Relaxed crystal structures

GeSbS3 (R-3), relaxed in r2SCAN+rVV10:
{"group": "R-3", "cell": {"a": 6.433, "c": 21.419}, "sites": [["Sb", "6c", 0, 0, 0.3051], ["Ge", "6c", 0, 0, 0.0566], ["S", "18f", 0.333, 0.0151, 0.0926]]}

SbAsS3 (P21/c), relaxed in r2SCAN+rVV10:
{"group": "P2_1/n", "cell": {"a": 11.971, "b": 9.707, "c": 4.282, "beta": 88.9}, "sites": [["Sb", "4e", 0.2522, 0.1681, 0.8794], ["As", "4e", 0.4742, 0.3155, 0.3523], ["S", "4e", 0.3963, 0.1112, 0.477], ["S", "4e", 0.3417, 0.3907, 0.0135], ["S", "4e", 0.1112, 0.2875, 0.5476]]}

SbPS3 (P21/c), relaxed in r2SCAN+rVV10:
{"group": "P2_1/n", "cell": {"a": 11.593, "b": 9.746, "c": 4.344, "beta": 87.99}, "sites": [["Sb", "4e", 0.2407, 0.1598, 0.882], ["P", "4e", 0.4619, 0.303, 0.3425], ["S", "4e", 0.3909, 0.1099, 0.4759], ["S", "4e", 0.3352, 0.377, 0.0405], ["S", "4e", 0.1001, 0.2846, 0.5609]]}

VSbO3 (Pnma), relaxed in r2SCAN+rVV10:
{"group": "Pnma", "cell": {"a": 5.815, "b": 7.62, "c": 5.236}, "sites": [["Sb", "4c", -0.0219, 0.25, 0.9847], ["V", "4b", 0, 0, 0.5], ["O", "4c", 0.03, 0.25, 0.3742], ["O", "8d", 0.1912, 0.0503, 0.8389]]}

CsSbSe3 (P21), relaxed in r2SCAN+rVV10:
{"group": "P2_1", "cell": {"a": 5.142, "b": 8.034, "c": 8.649, "beta": 99.87}, "sites": [["Cs", "2a", 0.0593, 0, 0.1859], ["Sb", "2a", 0.2785, 0.0434, 0.7534], ["Se", "2a", 0.0995, 0.3803, 0.4334], ["Se", "2a", 0.4086, 0.5978, 0.4575], ["Se", "2a", 0.4932, 0.8143, 0.9155]]}

FrSbS3 (P21), relaxed in r2SCAN+rVV10:
{"group": "P2_1", "cell": {"a": 4.854, "b": 7.931, "c": 8.587, "beta": 99.11}, "sites": [["Fr", "2a", 0.0583, 0, 0.1911], ["Sb", "2a", 0.2789, 0.0368, 0.7477], ["S", "2a", 0.1068, 0.3818, 0.4281], ["S", "2a", 0.3949, 0.5738, 0.4551], ["S", "2a", 0.4929, 0.8228, 0.9059]]}

RbSbS3 (P21), relaxed in r2SCAN:
{"group": "P2_1", "cell": {"a": 4.806, "b": 7.874, "c": 8.22, "beta": 98.84}, "sites": [["Rb", "2a", 0.0468, 0, 0.1869], ["Sb", "2a", 0.2749, 0.0179, 0.7492], ["S", "2a", 0.1058, 0.3584, 0.4376], ["S", "2a", 0.402, 0.5486, 0.4666], ["S", "2a", 0.4908, 0.8049, 0.9196]]}

KSbS3 (P21), relaxed in r2SCAN:
{"group": "P2_1", "cell": {"a": 4.733, "b": 7.858, "c": 7.913, "beta": 98.47}, "sites": [["K", "2a", 0.0386, 0, 0.1828], ["Sb", "2a", 0.2711, 0.0026, 0.7491], ["S", "2a", 0.1051, 0.3388, 0.447], ["S", "2a", 0.4061, 0.5293, 0.4787], ["S", "2a", 0.4956, 0.7922, 0.9289]]}

RbSbS3 (Pca21), relaxed in r2SCAN+rVV10:
{"group": "Pca2_1", "cell": {"a": 16.047, "b": 4.763, "c": 7.656}, "sites": [["Rb", "4a", 0.1555, 0.8623, 0.5], ["Sb", "4a", 0.1257, 0.2098, 0.0287], ["S", "4a", 0.0307, 0.8794, 0.8635], ["S", "4a", 0.0159, 0.592, 0.0614], ["S", "4a", 0.2095, 0.3928, 0.8085]]}

RbSbS3 (Pbcm), relaxed in r2SCAN+rVV10:
{"group": "Pbcm", "cell": {"a": 6.877, "b": 12.758, "c": 6.947}, "sites": [["Rb", "4d", 0.7788, 0.0488, 0.25], ["Sb", "4d", 0.2856, 0.2033, 0.25], ["S", "4d", 0.0219, 0.3099, 0.25], ["S", "4d", 0.2686, 0.0244, 0.25], ["S", "4c", 0.5203, 0.25, 0]]}
